Relaxed crystal structures

IrWO5 (Pmmm), relaxed in r2SCAN+rVV10:
{"group": "Pmmm", "cell": {"a": 3.627, "b": 3.739, "c": 6.263}, "sites": [["Ir", "1a", 0, 0, 0], ["W", "1d", 0.5, 0, 0.5], ["O", "1c", 0, 0, 0.5], ["O", "1e", 0, 0.5, 0], ["O", "1h", 0.5, 0.5, 0.5], ["O", "2s", 0.5, 0, 0.1872]]}

IrWO5 (P-1), relaxed in r2SCAN+rVV10:
{"group": "P-1", "cell": {"a": 6.779, "b": 4.697, "c": 5.337, "alpha": 90.08, "beta": 100.86, "gamma": 111.14}, "sites": [["Ir", "2i", 0.3002, 0.3973, 0.2896], ["W", "2i", 0.2587, 0.8774, 0.7851], ["O", "2i", 1.0009, 0.0919, 0.2488], ["O", "2i", 0.2177, 0.671, 0.4787], ["O", "2i", 0.2082, 0.5415, 0.9661], ["O", "2i", 0.5942, 0.7223, 0.3643], ["O", "2i", 0.5935, 0.8769, 0.8805]]}

IrWO5 (Pnna), relaxed in r2SCAN+rVV10:
{"group": "Pnna", "cell": {"a": 4.992, "b": 4.427, "c": 14.062}, "sites": [["Ir", "4c", 0.25, 0, 0.0547], ["W", "4c", 0.25, 0, 0.6537], ["O", "8e", 0.585, 0.2443, 0.0497], ["O", "8e", 0.055, 0.264, 0.1404], ["O", "4d", 0.6053, 0.25, 0.25]]}

IrWO5 (P-1), relaxed in r2SCAN+rVV10:
{"group": "P-1", "cell": {"a": 31.417, "b": 4.773, "c": 5.289, "alpha": 89.96, "beta": 89.9, "gamma": 94.61}, "sites": [["Ir", "2i", 0.0401, 0.0212, 0.1773], ["Ir", "2i", 0.0403, 0.5215, 0.6781], ["Ir", "2i", 0.1199, 0.0635, 0.5297], ["Ir", "2i", 0.1207, 0.5666, 0.0378], ["Ir", "2i", 0.1986, 0.1029, 0.8763], ["W", "2i", 0.2099, 0.6096, 0.3778], ["W", "2i", 0.3102, 0.1485, 0.8215], ["W", "2i", 0.3292, 0.6555, 0.3245], ["W", "2i", 0.4294, 0.215, 0.7721], ["W", "2i", 0.45, 0.7262, 0.2762], ["O", "2i", 0.0168, 0.33, 0.367], ["O", "2i", 0.0169, 0.1886, 0.8667], ["O", "2i", 0.0633, 0.7118, 0.9904], ["O", "2i", 0.063, 0.8554, 0.4899], ["O", "2i", 0.0974, 0.3741, 0.7223], ["O", "2i", 0.0972, 0.2307, 0.2208], ["O", "2i", 0.143, 0.7502, 0.3507], ["O", "2i", 0.1414, 0.9075, 0.8508], ["O", "2i", 0.1783, 0.4164, 0.077], ["O", "2i", 0.1777, 0.2784, 0.5595], ["O", "2i", 0.2166, 0.7959, 0.6726], ["O", "2i", 0.2178, 0.914, 0.1757], ["O", "2i", 0.2586, 0.2661, 0.8495], ["O", "2i", 0.261, 0.4839, 0.3457], ["O", "2i", 0.3346, 0.4681, 0.6262], ["O", "2i", 0.3345, 0.3556, 0.1161], ["O", "2i", 0.3054, 0.8423, 0.0298], ["O", "2i", 0.3051, 0.9513, 0.5226], ["O", "2i", 0.3775, 0.0567, 0.7965], ["O", "2i", 0.3813, 0.8132, 0.2999], ["O", "2i", 0.4541, 0.9192, 0.5769], ["O", "2i", 0.4539, 0.03, 0.066], ["O", "2i", 0.4256, 0.5147, 0.9815], ["O", "2i", 0.4254, 0.4037, 0.4713], ["O", "2i", 0.498, 0.3747, 0.7479]]}

IrWO5 (P21/c), relaxed in r2SCAN+rVV10:
{"group": "P2_1/n", "cell": {"a": 12.626, "b": 4.699, "c": 5.329, "beta": 101.29}, "sites": [["Ir", "4e", 0.1528, 0.241, 0.2939], ["W", "4e", 0.1276, 0.7446, 0.7729], ["O", "4e", 0.0015, 0.0912, 0.249], ["O", "4e", 0.1064, 0.5598, 0.4715], ["O", "4e", 0.1077, 0.4387, 0.9693], ["O", "4e", 0.2988, 0.4112, 0.378], ["O", "4e", 0.2959, 0.5631, 0.8583]]}

IrWO5 (Cc), relaxed in r2SCAN+rVV10:
{"group": "Cc", "cell": {"a": 61.986, "b": 4.815, "c": 5.303, "beta": 90.22}, "sites": [["Ir", "4a", 0.02, 0.2498, 0.177], ["Ir", "4a", 0.9796, 0.2503, 0.8167], ["Ir", "4a", 0.0601, 0.2506, 0.5372], ["Ir", "4a", 0.9393, 0.248, 0.4573], ["Ir", "4a", 0.899, 0.2673, 0.1053], ["W", "4a", 0.1023, 0.7443, 0.3954], ["W", "4a", 0.1614, 0.7578, 0.2637], ["W", "4a", 0.2215, 0.7408, 0.2131], ["W", "4a", 0.7817, 0.2588, 0.1585], ["W", "4a", 0.8417, 0.2302, 0.1465], ["O", "4a", 0.0083, 0.5699, 0.3651], ["O", "4a", 0.9913, 0.9301, 0.6286], ["O", "4a", 0.0316, 0.9291, 0.9902], ["O", "4a", 0.9681, 0.5711, 0.0043], ["O", "4a", 0.0487, 0.5748, 0.7215], ["O", "4a", 0.9509, 0.9294, 0.2691], ["O", "4a", 0.0723, 0.9137, 0.3596], ["O", "4a", 0.9282, 0.5748, 0.6404], ["O", "4a", 0.0899, 0.5688, 0.0687], ["O", "4a", 0.9102, 0.9313, 0.9129], ["O", "4a", 0.1084, 0.9351, 0.6763], ["O", "4a", 0.8886, 0.5611, 0.3037], ["O", "4a", 0.1283, 0.6175, 0.3212], ["O", "4a", 0.8687, 0.119, 0.1144], ["O", "4a", 0.1649, 0.5652, 0.5918], ["O", "4a", 0.8311, 0.9348, 0.3297], ["O", "4a", 0.1508, 0.9445, -0.0102], ["O", "4a", 0.8451, 0.5533, 0.928], ["O", "4a", 0.1882, 0.8726, 0.2592], ["O", "4a", 0.8086, 0.3717, 0.1546], ["O", "4a", 0.2248, 0.936, 0.5387], ["O", "4a", 0.7711, 0.5554, 0.3837], ["O", "4a", 0.2109, 0.5552, 0.9373], ["O", "4a", 0.785, 0.9354, -0.0146], ["O", "4a", 0.7484, 0.1277, 0.2067]]}

IrWO5 (Pnma), relaxed in r2SCAN+rVV10:
{"group": "Pnma", "cell": {"a": 7.324, "b": 6.875, "c": 8.011}, "sites": [["Ir", "4c", 0.1212, 0.25, 0.254], ["W", "4c", 0.8731, 0.25, 0.8704], ["O", "4c", 0.6806, 0.25, 0.0027], ["O", "4c", 0.0618, 0.25, 0.0095], ["O", "8d", 0.1223, 0.5396, 0.2604], ["O", "4c", 0.3701, 0.25, 0.1856]]}

IrWO5 (P21/c), relaxed in r2SCAN+rVV10:
{"group": "P2_1/c", "cell": {"a": 9.751, "b": 4.697, "c": 10.072, "beta": 133.77}, "sites": [["W", "4e", 0.189, 0.0211, 0.3754], ["Ir", "4e", 0.4112, -0.0106, 0.8009], ["O", "4e", 0.2065, 0.3414, 0.0586], ["O", "4e", 0.3788, 0.3072, 0.4526], ["O", "4e", 0.5828, 0.2892, 0.864], ["O", "4e", 0.7513, 0.3039, 0.2296], ["O", "4e", 0.9898, 0.2734, 0.6816]]}

IrWO5 (P21), relaxed in r2SCAN+rVV10:
{"group": "P2_1", "cell": {"a": 12.64, "b": 4.74, "c": 5.315, "beta": 100.31}, "sites": [["Ir", "2a", -0.0019, 0.0038, 0.2412], ["Ir", "2a", 0.197, 1, 0.6742], ["W", "2a", 0.2252, 0.4997, 0.1889], ["W", "2a", 0.479, 0.9834, 0.7397], ["O", "2a", 0.0562, 0.6748, 0.0923], ["O", "2a", 0.0523, 0.8361, 0.5884], ["O", "2a", 0.1472, 0.3253, 0.8527], ["O", "2a", 0.1452, 0.1849, 0.3334], ["O", "2a", 0.2421, 0.6829, 0.4895], ["O", "2a", 0.2443, 0.802, 0.9947], ["O", "2a", 0.3486, 0.1317, 0.7123], ["O", "2a", 0.3541, 0.345, 0.2107], ["O", "2a", 0.462, 0.679, 0.9393], ["O", "2a", 0.4614, 0.7917, 0.4328]]}
